Relaxed structures: Fm-3m TaC(100) on I-42d CuAlTe2(001)

4 cells of TaC(100) on 1 of CuAlTe2(001), with [01-1] along [100]; the film is strained by −4.5% and −4.5% in the plane and +1.1% along its normal. The learned potential PET-MAD placed the film on the substrate, for up to three pairs of terminations. DFT then relaxed up to 6 Å on each side of the interface, with the rest of the substrate held and the rest of the film rigid, and the same atoms of each slab alone.

The interface (7 Al, 24 C, 7 Cu, 24 Ta and 14 Te atoms), relaxed in r2SCAN+rVV10:
76
Lattice="6.0173 0 0 0 6.0173 0 0 0 50.4" pbc="T T F"
Te 4.414 4.869 7.25
Cu 3.63 3.642 9.248
Al 5.474 5.573 9.343
Te 4.419 1.603 10.612
Te 1.518 4.511 10.57
Al 0.026 3.001 12.116
Cu 2.993 6.016 12.068
Te 1.504 1.451 13.598
Te 4.513 4.566 13.598
Cu 0 0 15.093
Al 3.009 3.009 15.093
Te 4.566 1.504 16.588
Te 1.451 4.513 16.588
Al 3.009 0 18.083
Cu 0 3.009 18.083
Te 1.504 1.558 19.578
Te 4.513 4.459 19.578
Al 0 0 21.073
Cu 3.009 3.009 21.073
Te 4.459 1.504 22.569
Te 1.558 4.513 22.569
Al 0.019 2.971 24.049
Cu 3.029 6.003 24.11
Te 1.531 1.489 25.609
Te 4.647 4.595 25.57
Al 2.406 3.737 26.645
Cu 0.618 5.439 26.898
Te 2.227 5.081 28.813
C 0.357 0.063 31.619
C 3.381 0.063 31.642
C 0.359 3.058 31.597
C 3.38 3.058 31.608
Ta 1.87 1.56 31.838
Ta 4.879 1.562 31.849
Ta 1.865 4.564 31.762
Ta 4.877 4.57 31.836
C 1.87 1.561 33.936
C 4.88 1.562 33.939
C 1.871 4.571 33.935
C 4.879 4.57 33.934
Ta 0.376 0.046 33.997
Ta 3.366 0.049 33.997
Ta 0.376 3.076 33.996
Ta 3.364 3.076 33.996
Ta 1.871 1.562 36.16
Ta 4.881 1.563 36.164
Ta 1.871 4.57 36.162
Ta 4.881 4.571 36.161
C 0.367 0.059 36.258
C 3.377 0.059 36.257
C 0.367 3.066 36.257
C 3.377 3.066 36.256
Ta 0.368 0.058 38.486
Ta 3.377 0.058 38.486
C 1.873 1.563 38.488
C 4.881 1.563 38.488
Ta 0.368 3.067 38.486
Ta 3.377 3.067 38.486
C 1.873 4.572 38.488
C 4.881 4.572 38.488
Ta 1.87 1.564 40.687
Ta 4.879 1.564 40.687
Ta 1.87 4.572 40.687
Ta 4.879 4.572 40.687
C 0.365 0.06 40.776
C 3.374 0.06 40.776
C 0.365 3.068 40.776
C 3.374 3.068 40.776
Ta 0.37 0.062 42.866
Ta 3.379 0.062 42.866
Ta 0.37 3.071 42.866
Ta 3.379 3.071 42.866
C 1.874 1.567 43.141
C 4.882 1.567 43.141
C 1.874 4.575 43.141
C 4.882 4.575 43.141

The strained slab of Fm-3m TaC(100) alone (24 C and 24 Ta atoms), relaxed in r2SCAN+rVV10:
48
Lattice="6.0173 0 0 0 6.0173 0 0 0 25.6" pbc="T T F"
C 0.391 0.066 7.024
C 3.4 0.066 7.024
C 0.391 3.075 7.024
C 3.4 3.075 7.024
Ta 1.896 1.571 7.287
Ta 4.904 1.571 7.287
Ta 1.896 4.579 7.287
Ta 4.904 4.579 7.287
C 1.896 1.571 9.382
C 4.904 1.571 9.382
C 1.896 4.579 9.382
C 4.904 4.579 9.382
Ta 0.391 0.066 9.46
Ta 3.4 0.066 9.46
Ta 0.391 3.075 9.46
Ta 3.4 3.075 9.46
Ta 1.896 1.571 11.617
Ta 4.904 1.571 11.617
Ta 1.896 4.58 11.617
Ta 4.904 4.58 11.617
C 0.391 0.067 11.707
C 3.4 0.067 11.707
C 0.391 3.075 11.707
C 3.4 3.075 11.707
Ta 0.391 0.066 13.937
Ta 3.4 0.066 13.937
C 1.895 1.571 13.938
C 4.904 1.571 13.938
Ta 0.391 3.075 13.937
Ta 3.4 3.075 13.937
C 1.895 4.58 13.938
C 4.904 4.58 13.938
Ta 1.893 1.572 16.137
Ta 4.902 1.572 16.137
Ta 1.893 4.58 16.137
Ta 4.902 4.58 16.137
C 0.388 0.068 16.227
C 3.397 0.068 16.227
C 0.388 3.076 16.227
C 3.397 3.076 16.227
Ta 0.393 0.07 18.316
Ta 3.402 0.07 18.316
Ta 0.393 3.079 18.316
Ta 3.402 3.079 18.316
C 1.897 1.575 18.591
C 4.905 1.575 18.591
C 1.897 4.583 18.591
C 4.905 4.583 18.591
